Relaxed point defects in HgGa4P4Se (R3m)

Each is one defect in a periodic cell, named by the atoms that it adds and removes. Nearby atoms may have rearranged, and its site needn't be the most stable one. Unless it was free, the lattice is the bulk crystal's, which may come from another functional.

Ge in place of one P atom (Ga64GeHg16P63Se16, charge -1), relaxed in r2SCAN:
160
Lattice="-15.6144 0 0 -7.8072 -13.5224 0 -7.8072 4.5075 16.424" pbc="T T T"
Hg -15.617 -13.52 0.002
Hg -21.484 -10.196 0.026
Hg -17.583 -10.158 0.006
Hg -13.649 -10.157 0.007
Hg -9.747 -10.195 0.026
Hg -19.518 -6.769 0.002
Hg -15.621 -6.75 0.007
Hg -11.726 -6.771 0.004
Hg -7.813 -6.789 0.009
Hg -9.781 -3.38 0.01
Hg -5.843 -3.376 0.009
Hg -17.536 -3.349 0.026
Hg -13.709 -3.349 0.027
Hg -15.615 0.001 0.026
Hg -11.761 -0.001 0.028
Hg -3.855 0.007 0.027
P -17.566 -10.142 2.447
P -13.659 -10.142 2.447
P -19.518 -6.761 2.441
P -15.616 -6.758 2.447
P -11.713 -6.763 2.443
P -7.808 -6.763 2.447
P -9.763 -3.382 2.447
P -5.858 -3.38 2.447
P -7.809 0.004 2.441
P -21.466 -10.119 2.461
P -9.76 -10.123 2.462
P -17.587 -3.396 2.462
P -13.649 -3.391 2.462
Ge -15.614 -0.003 2.488
P -11.687 -0.006 2.462
P -3.927 -0.01 2.462
Ga -23.419 -11.251 3.214
Ga -19.523 -11.269 3.2
Ga -15.613 -11.265 3.196
Ga -11.705 -11.274 3.2
Ga -21.461 -7.881 3.197
Ga -17.567 -7.887 3.197
Ga -13.666 -7.888 3.196
Ga -9.769 -7.885 3.196
Ga -19.523 -4.519 3.197
Ga -15.616 -4.499 3.201
Ga -11.716 -4.52 3.196
Ga -7.811 -4.508 3.191
Ga -17.584 -1.138 3.212
Ga -13.642 -1.134 3.216
Ga -9.748 -1.123 3.197
Ga -5.869 -1.123 3.197
P -19.517 -11.27 5.571
P -15.612 -11.269 5.567
P -11.706 -11.271 5.57
P -23.418 -11.246 5.59
P -21.47 -7.887 5.57
P -17.563 -7.887 5.568
P -13.66 -7.888 5.567
P -9.756 -7.887 5.568
P -19.519 -4.508 5.569
P -15.611 -4.505 5.571
P -11.706 -4.506 5.569
P -7.806 -4.508 5.561
P -17.584 -1.139 5.589
P -13.64 -1.138 5.591
P -9.755 -1.13 5.569
P -5.854 -1.129 5.57
Ga -19.517 -9.016 6.332
Ga -15.611 -9.016 6.334
Ga -11.706 -9.017 6.332
Ga -21.468 -5.636 6.333
Ga -17.564 -5.632 6.332
Ga -13.658 -5.632 6.332
Ga -9.756 -5.636 6.332
Ga -7.803 -2.256 6.333
Ga -15.612 -2.246 6.335
Ga -17.556 1.122 6.334
Ga -13.666 1.123 6.335
Ga -9.757 1.124 6.332
Ga -5.85 1.124 6.332
Ga -23.42 -9.011 6.355
Ga -19.518 -2.257 6.354
Ga -11.704 -2.256 6.355
P -23.421 -9.003 8.715
P -19.52 -9.012 8.694
P -15.614 -9.013 8.696
P -11.708 -9.013 8.695
P -21.475 -5.63 8.695
P -17.567 -5.63 8.695
P -13.66 -5.631 8.694
P -9.753 -5.63 8.695
P -19.525 -2.257 8.715
P -15.614 -2.251 8.702
P -11.703 -2.256 8.715
P -7.807 -2.259 8.696
P -17.566 1.129 8.701
P -13.662 1.13 8.702
P -9.759 1.126 8.694
P -5.854 1.126 8.695
Ga -25.372 -10.141 9.469
Ga -21.47 -10.14 9.47
Ga -17.569 -10.142 9.46
Ga -13.66 -10.142 9.459
Ga -23.422 -6.754 9.477
Ga -19.523 -6.756 9.456
Ga -15.614 -6.756 9.46
Ga -11.705 -6.757 9.455
Ga -21.473 -3.381 9.477
Ga -17.565 -3.378 9.47
Ga -13.663 -3.378 9.469
Ga -9.755 -3.381 9.476
Ga -19.517 0.002 9.469
Ga -15.615 0.002 9.47
Ga -11.712 0.002 9.469
Ga -7.807 -0.005 9.455
P -25.373 -10.137 11.833
P -21.467 -10.138 11.834
P -17.563 -10.139 11.818
P -13.66 -10.139 11.818
P -23.421 -6.752 11.841
P -19.527 -6.751 11.814
P -15.613 -6.758 11.819
P -11.7 -6.751 11.814
P -21.472 -3.378 11.841
P -17.564 -3.378 11.835
P -13.663 -3.377 11.833
P -9.754 -3.379 11.84
P -19.518 0.005 11.833
P -15.615 0.005 11.834
P -11.71 0.005 11.834
P -7.807 -0.009 11.814
Ga -25.373 -7.882 12.585
Ga -21.47 -7.883 12.585
Ga -17.578 -7.879 12.558
Ga -13.649 -7.88 12.558
Ga -23.42 -4.503 12.601
Ga -19.518 -4.504 12.585
Ga -15.613 -4.509 12.585
Ga -11.71 -4.503 12.584
Ga -21.47 -1.123 12.586
Ga -17.567 -1.123 12.586
Ga -13.663 -1.123 12.585
Ga -9.759 -1.123 12.585
Ga -7.804 2.243 12.558
Ga -19.52 2.26 12.586
Ga -15.614 2.259 12.586
Ga -11.705 2.26 12.585
Se -29.275 -7.891 14.946
Se -17.562 -7.891 14.945
Se -23.423 2.262 14.946
Se -25.388 -7.901 14.988
Se -21.453 -7.901 14.988
Se -27.339 -4.513 14.988
Se -23.419 -4.508 15.004
Se -19.499 -4.515 14.989
Se -15.613 -4.522 14.988
Se -25.377 -1.109 14.989
Se -21.469 -1.108 14.989
Se -17.564 -1.128 14.99
Se -13.669 -1.126 14.989
Se -15.615 2.248 14.989
Se -19.529 2.256 14.988
Se -11.701 2.258 14.989

Ge in place of one P atom (Ga64GeHg16P63Se16, charge +1), relaxed in r2SCAN:
160
Lattice="-15.6144 0 0 -7.8072 -13.5224 0 -7.8072 4.5075 16.424" pbc="T T T"
Hg -11.66 -13.508 0.026
Hg -21.464 -10.157 0.03
Hg -9.735 -10.198 0.026
Hg -17.558 -10.141 0.02
Hg -13.644 -10.139 0.016
Hg -19.506 -6.759 0.011
Hg -15.604 -6.752 0.016
Hg -11.697 -6.778 0.014
Hg -7.799 -6.776 0.016
Hg -17.544 -3.362 0.025
Hg -13.664 -3.378 0.029
Hg -9.756 -3.383 0.016
Hg -5.839 -3.376 0.011
Hg -15.535 -0.017 0.01
Hg -11.697 -0.007 0.033
Hg -7.783 0.004 0.011
P -13.66 -10.141 2.448
P -19.512 -6.763 2.444
P -15.613 -6.762 2.449
P -11.71 -6.765 2.447
P -7.803 -6.759 2.448
P -9.752 -3.382 2.449
P -5.851 -3.38 2.444
P -7.802 0.003 2.443
P -21.461 -10.125 2.458
P -17.565 -10.145 2.451
P -9.763 -10.115 2.456
P -17.575 -3.396 2.454
P -13.639 -3.405 2.46
Ge -15.605 0.001 2.47
P -11.689 -0.01 2.46
P -3.915 -0.002 2.454
Ga -19.524 -11.278 3.206
Ga -15.614 -11.269 3.205
Ga -11.706 -11.269 3.204
Ga -23.434 -11.244 3.217
Ga -21.466 -7.885 3.204
Ga -17.566 -7.893 3.205
Ga -13.665 -7.89 3.205
Ga -9.767 -7.88 3.203
Ga -19.523 -4.52 3.206
Ga -15.613 -4.508 3.206
Ga -11.704 -4.525 3.207
Ga -7.805 -4.509 3.203
Ga -17.594 -1.15 3.224
Ga -13.645 -1.159 3.224
Ga -9.748 -1.131 3.207
Ga -5.863 -1.13 3.204
P -19.515 -11.273 5.569
P -15.611 -11.274 5.568
P -11.701 -11.272 5.567
P -23.416 -11.248 5.585
P -21.466 -7.89 5.569
P -17.561 -7.889 5.569
P -13.656 -7.887 5.57
P -9.75 -7.889 5.57
P -19.515 -4.507 5.57
P -15.609 -4.508 5.57
P -11.698 -4.506 5.572
P -7.8 -4.507 5.566
P -17.574 -1.135 5.588
P -13.639 -1.139 5.591
P -9.75 -1.134 5.571
P -5.846 -1.129 5.568
Ga -19.514 -9.02 6.328
Ga -15.607 -9.019 6.328
Ga -11.702 -9.018 6.327
Ga -21.465 -5.639 6.328
Ga -17.562 -5.635 6.33
Ga -13.654 -5.631 6.328
Ga -9.75 -5.639 6.331
Ga -15.608 -2.252 6.332
Ga -7.797 -2.256 6.332
Ga -17.553 1.126 6.335
Ga -13.664 1.123 6.331
Ga -9.757 1.121 6.329
Ga -5.847 1.125 6.327
Ga -23.416 -9.014 6.353
Ga -19.514 -2.257 6.352
Ga -11.702 -2.257 6.354
P -23.416 -9.007 8.712
P -19.514 -9.018 8.69
P -15.609 -9.017 8.689
P -11.704 -9.017 8.689
P -21.463 -5.638 8.689
P -17.561 -5.637 8.692
P -13.657 -5.637 8.689
P -9.75 -5.635 8.692
P -19.52 -2.262 8.711
P -15.609 -2.257 8.697
P -11.699 -2.262 8.713
P -7.801 -2.261 8.693
P -17.563 1.124 8.7
P -13.655 1.123 8.698
P -9.752 1.125 8.691
P -5.85 1.123 8.689
Ga -17.562 -10.144 9.45
Ga -13.656 -10.145 9.446
Ga -19.513 -6.764 9.448
Ga -11.702 -6.763 9.443
Ga -7.801 -0.007 9.446
Ga -25.369 -10.144 9.455
Ga -21.464 -10.145 9.455
Ga -23.415 -6.755 9.461
Ga -15.609 -6.764 9.45
Ga -21.47 -3.389 9.462
Ga -17.56 -3.385 9.456
Ga -13.659 -3.385 9.455
Ga -9.749 -3.386 9.465
Ga -19.515 -0.003 9.457
Ga -15.609 -0.002 9.455
Ga -11.703 -0.002 9.456
P -21.461 -10.15 11.825
P -13.654 -10.15 11.811
P -25.367 -10.148 11.825
P -17.557 -10.146 11.814
P -23.415 -6.765 11.83
P -19.518 -6.763 11.812
P -15.609 -6.767 11.814
P -11.698 -6.766 11.808
P -21.462 -3.39 11.83
P -17.556 -3.387 11.825
P -13.655 -3.387 11.824
P -9.751 -3.389 11.833
P -19.512 -0.007 11.826
P -15.606 -0.006 11.824
P -11.701 -0.006 11.825
P -7.798 -0.013 11.81
Ga -13.65 -7.892 12.542
Ga -25.367 -7.894 12.563
Ga -21.462 -7.896 12.562
Ga -17.57 -7.888 12.554
Ga -23.413 -4.514 12.572
Ga -19.507 -4.515 12.567
Ga -15.604 -4.518 12.564
Ga -11.705 -4.517 12.563
Ga -21.464 -1.136 12.566
Ga -17.558 -1.133 12.566
Ga -13.654 -1.133 12.564
Ga -9.749 -1.133 12.564
Ga -19.512 2.248 12.565
Ga -15.606 2.247 12.566
Ga -11.697 2.248 12.564
Ga -7.798 2.238 12.55
Se -29.23 -7.876 14.944
Se -23.404 2.236 14.949
Se -25.363 -7.888 14.983
Se -21.441 -7.888 14.981
Se -17.526 -7.907 14.953
Se -27.317 -4.51 14.982
Se -23.41 -4.507 14.989
Se -19.487 -4.52 14.983
Se -15.602 -4.517 14.981
Se -25.361 -1.117 14.981
Se -21.451 -1.128 14.983
Se -17.551 -1.125 14.983
Se -13.653 -1.124 14.981
Se -19.514 2.256 14.983
Se -15.604 2.257 14.983
Se -11.692 2.265 14.982

Ge in place of one P atom (Ga64GeHg16P63Se16, atomic moments summing to 0.7 μB), relaxed in r2SCAN:
160
Lattice="-15.6144 0 0 -7.8072 -13.5224 0 -7.8072 4.5075 16.424" pbc="T T T"
Hg -11.667 -13.509 0.027
Hg -21.475 -10.171 0.031
Hg -9.744 -10.188 0.027
Hg -17.573 -10.148 0.015
Hg -13.647 -10.145 0.013
Hg -19.515 -6.762 0.01
Hg -11.714 -6.766 0.012
Hg -7.806 -6.778 0.014
Hg -15.614 -6.747 0.013
Hg -17.541 -3.352 0.027
Hg -13.693 -3.357 0.028
Hg -9.769 -3.379 0.014
Hg -5.842 -3.374 0.011
Hg -15.586 0.004 0.017
Hg -11.733 -0.004 0.032
Hg -7.801 0.004 0.011
P -17.565 -10.141 2.448
P -13.659 -10.141 2.446
P -19.515 -6.76 2.444
P -15.614 -6.758 2.447
P -11.712 -6.762 2.447
P -7.804 -6.759 2.446
P -9.758 -3.379 2.447
P -5.856 -3.379 2.444
P -7.806 0.005 2.444
P -21.461 -10.119 2.46
P -9.763 -10.119 2.458
P -17.583 -3.397 2.457
P -13.645 -3.395 2.459
Ge -15.613 0 2.478
P -11.687 -0.006 2.46
P -3.924 -0.005 2.457
Ga -19.522 -11.273 3.202
Ga -15.613 -11.266 3.2
Ga -11.706 -11.27 3.202
Ga -23.423 -11.247 3.211
Ga -21.462 -7.881 3.2
Ga -17.565 -7.887 3.201
Ga -13.665 -7.888 3.201
Ga -9.766 -7.882 3.197
Ga -19.524 -4.518 3.2
Ga -15.615 -4.501 3.203
Ga -11.711 -4.519 3.2
Ga -7.809 -4.506 3.196
Ga -17.587 -1.141 3.21
Ga -13.644 -1.142 3.215
Ga -9.749 -1.123 3.201
Ga -5.865 -1.123 3.198
P -19.516 -11.27 5.569
P -15.612 -11.27 5.566
P -11.706 -11.27 5.569
P -23.419 -11.248 5.585
P -21.469 -7.885 5.568
P -17.565 -7.887 5.568
P -13.658 -7.887 5.568
P -9.753 -7.887 5.568
P -19.519 -4.507 5.569
P -15.611 -4.505 5.57
P -11.702 -4.506 5.569
P -7.804 -4.506 5.562
P -17.579 -1.137 5.584
P -13.641 -1.136 5.588
P -9.754 -1.13 5.569
P -5.852 -1.13 5.567
Ga -19.518 -9.016 6.331
Ga -15.611 -9.015 6.329
Ga -11.704 -9.016 6.331
Ga -21.468 -5.634 6.333
Ga -17.564 -5.631 6.331
Ga -13.657 -5.631 6.329
Ga -9.753 -5.636 6.332
Ga -7.803 -2.255 6.334
Ga -15.611 -2.247 6.333
Ga -17.557 1.123 6.333
Ga -13.666 1.124 6.333
Ga -9.758 1.124 6.33
Ga -5.851 1.124 6.329
Ga -23.417 -9.014 6.353
Ga -19.515 -2.255 6.352
Ga -11.705 -2.255 6.353
P -23.42 -9.007 8.715
P -19.515 -9.015 8.694
P -15.612 -9.015 8.692
P -11.71 -9.015 8.694
P -21.469 -5.633 8.696
P -17.563 -5.634 8.695
P -13.66 -5.634 8.692
P -9.756 -5.633 8.696
P -19.523 -2.257 8.714
P -15.613 -2.254 8.702
P -11.703 -2.257 8.715
P -7.806 -2.256 8.696
P -17.565 1.127 8.701
P -13.66 1.127 8.702
P -9.757 1.127 8.693
P -5.854 1.126 8.692
Ga -25.374 -10.142 9.465
Ga -21.467 -10.141 9.465
Ga -17.565 -10.142 9.459
Ga -13.661 -10.143 9.458
Ga -23.421 -6.755 9.469
Ga -19.518 -6.76 9.455
Ga -15.611 -6.761 9.458
Ga -11.707 -6.76 9.454
Ga -21.474 -3.383 9.471
Ga -17.565 -3.381 9.465
Ga -13.663 -3.382 9.465
Ga -9.754 -3.382 9.47
Ga -19.518 0.002 9.466
Ga -15.613 0.001 9.465
Ga -11.708 0.002 9.466
Ga -7.806 -0.003 9.455
P -25.371 -10.142 11.833
P -21.465 -10.143 11.833
P -17.562 -10.142 11.821
P -13.658 -10.144 11.82
P -23.421 -6.759 11.838
P -19.523 -6.758 11.816
P -15.611 -6.762 11.821
P -11.703 -6.758 11.817
P -21.47 -3.382 11.838
P -17.562 -3.382 11.834
P -13.661 -3.381 11.833
P -9.755 -3.383 11.838
P -19.515 0.001 11.834
P -15.612 0.001 11.834
P -11.708 0.002 11.834
P -7.805 -0.008 11.817
Ga -25.373 -7.888 12.575
Ga -21.468 -7.888 12.575
Ga -17.574 -7.882 12.557
Ga -13.652 -7.886 12.557
Ga -23.42 -4.508 12.589
Ga -19.516 -4.509 12.577
Ga -15.611 -4.513 12.577
Ga -11.708 -4.509 12.575
Ga -21.469 -1.127 12.577
Ga -17.564 -1.128 12.579
Ga -13.659 -1.127 12.577
Ga -9.756 -1.127 12.576
Ga -7.802 2.243 12.558
Ga -19.518 2.256 12.579
Ga -15.611 2.254 12.579
Ga -11.703 2.256 12.578
Se -29.254 -7.879 14.95
Se -17.549 -7.892 14.949
Se -23.415 2.26 14.949
Se -25.377 -7.892 14.988
Se -21.452 -7.892 14.986
Se -27.329 -4.509 14.986
Se -23.417 -4.506 14.999
Se -19.496 -4.511 14.988
Se -15.607 -4.518 14.988
Se -25.371 -1.11 14.987
Se -21.462 -1.112 14.988
Se -17.557 -1.124 14.989
Se -13.66 -1.122 14.988
Se -19.523 2.259 14.989
Se -15.609 2.256 14.99
Se -11.695 2.266 14.988
